Relaxed structures: β-AlGaO3/β-Al1.5Ga0.5O3 on β-Al0.25Ga1.75O3(010)

Each layer is strained to the substrate's lattice, and an alloy is one ordered cell. In a superlattice, the layers' middles were held while the interfaces relaxed.

A superlattice of the two layers (Al35Ga21O84), relaxed in r2SCAN:
140
Lattice="5.785 0 0 -2.9179 11.8439 0 0 0 20.4208" pbc="T T T"
Al 4.347 1.074 0
Ga -1.481 10.76 0
O 4.284 0.067 1.448
O 1.577 3.805 1.446
O 4.132 3.975 1.443
Ga -0.017 4.831 1.445
Ga 2.885 7.006 1.444
O -1.263 7.865 1.442
Al 1.375 1.844 1.451
O 1.289 8.024 1.458
Al 1.481 10.006 1.456
O -1.409 11.81 1.501
Al 4.346 1.074 2.899
O 0.168 1.857 2.905
O 2.781 2.03 2.901
Al 2.94 4 2.9
O 0.047 5.947 2.899
O 2.82 5.892 2.9
Al -0.069 7.836 2.897
O 0.088 9.817 2.894
O 2.693 9.995 2.9
Al -1.481 10.765 2.911
O 4.278 0.075 4.352
Al 1.381 1.821 4.352
O 1.575 3.801 4.352
O 4.133 3.97 4.352
Ga -0.017 4.834 4.352
Ga 2.884 7.01 4.352
O -1.266 7.874 4.352
O 1.292 8.043 4.352
Al 1.487 10.023 4.352
O -1.411 11.769 4.352
Al 4.347 1.074 5.803
O 0.175 1.843 5.803
O 2.778 2.023 5.803
Al 2.936 3.998 5.803
O 2.818 5.892 5.803
O 0.049 5.952 5.803
Al -0.069 7.845 5.803
O 0.089 9.821 5.803
O 2.692 10.001 5.803
Al -1.48 10.77 5.803
O 4.279 0.072 7.251
Al 1.379 1.827 7.253
O 1.576 3.803 7.253
O 4.132 3.973 7.256
Ga -0.016 4.834 7.255
Ga 2.883 7.01 7.256
O -1.266 7.871 7.256
O 1.291 8.041 7.253
Al 1.488 10.018 7.254
O -1.412 11.772 7.251
Al 4.347 1.078 8.697
O 0.168 1.863 8.703
O 2.782 2.034 8.71
Al 2.94 4.008 8.711
O 0.046 5.948 8.709
O 2.821 5.896 8.709
Al -0.073 7.836 8.71
O 0.085 9.81 8.71
O 2.7 9.981 8.703
Al -1.48 10.767 8.697
O 4.281 0.029 10.11
O -1.413 11.816 10.11
Al 1.382 1.855 10.15
O 1.578 3.822 10.153
O 4.13 3.98 10.17
Ga -0.019 4.836 10.166
Ga 2.886 7.008 10.166
O -1.262 7.863 10.17
O 1.289 8.023 10.153
Al 1.485 9.989 10.15
Ga 4.347 1.081 11.614
O 0.208 1.911 11.62
O 2.74 2.07 11.626
Al 2.94 4.023 11.628
O 0.046 5.942 11.627
O 2.821 5.902 11.627
Al -0.073 7.821 11.628
O 0.127 9.774 11.626
O 2.66 9.933 11.62
Ga -1.48 10.764 11.613
O 1.503 0.012 13.085
Al 1.384 1.884 13.089
O 1.581 3.839 13.087
O 4.127 3.987 13.09
Ga -0.022 4.838 13.09
Ga 2.889 7.005 13.09
O -1.26 7.857 13.09
O 1.286 8.005 13.087
Al 1.483 9.96 13.088
O 1.364 11.831 13.085
Ga 4.347 1.083 14.555
O 0.2 1.932 14.555
O 2.744 2.08 14.555
Al 2.944 4.032 14.555
O 0.043 5.938 14.555
O 2.824 5.905 14.555
Al -0.077 7.812 14.555
O 0.123 9.763 14.555
O 2.667 9.912 14.555
Ga -1.48 10.761 14.555
O 1.502 0.016 16.021
Al 1.382 1.89 16.021
O 1.582 3.841 16.021
O 4.126 3.99 16.021
Ga -0.021 4.839 16.021
Ga 2.888 7.005 16.021
O -1.259 7.854 16.021
O 1.285 8.002 16.021
Al 1.485 9.954 16.021
O 1.365 11.827 16.021
Ga 4.346 1.076 17.499
O 0.2 1.925 17.487
O 2.743 2.076 17.481
Al 2.944 4.023 17.483
O 0.046 5.938 17.486
O 2.822 5.901 17.485
Al -0.073 7.814 17.487
O 0.126 9.77 17.487
O 2.66 9.925 17.491
Ga -1.481 10.759 17.484
O 4.129 3.982 18.945
Ga -0.02 4.834 18.947
Ga 2.888 7.003 18.949
O -1.26 7.858 18.947
O 1.51 0.006 18.951
O 4.286 0.022 19.006
Al 1.378 1.872 18.959
O 1.579 3.822 18.962
O 1.287 8.006 18.95
Al 1.48 9.977 18.955
O 0.169 1.861 20.414
O 2.784 2.036 20.407
Al 2.944 4.007 20.407
O 0.047 5.94 20.408
O 2.822 5.894 20.408
Al -0.069 7.82 20.407
O 0.128 9.776 20.408
O 2.66 9.93 20.415
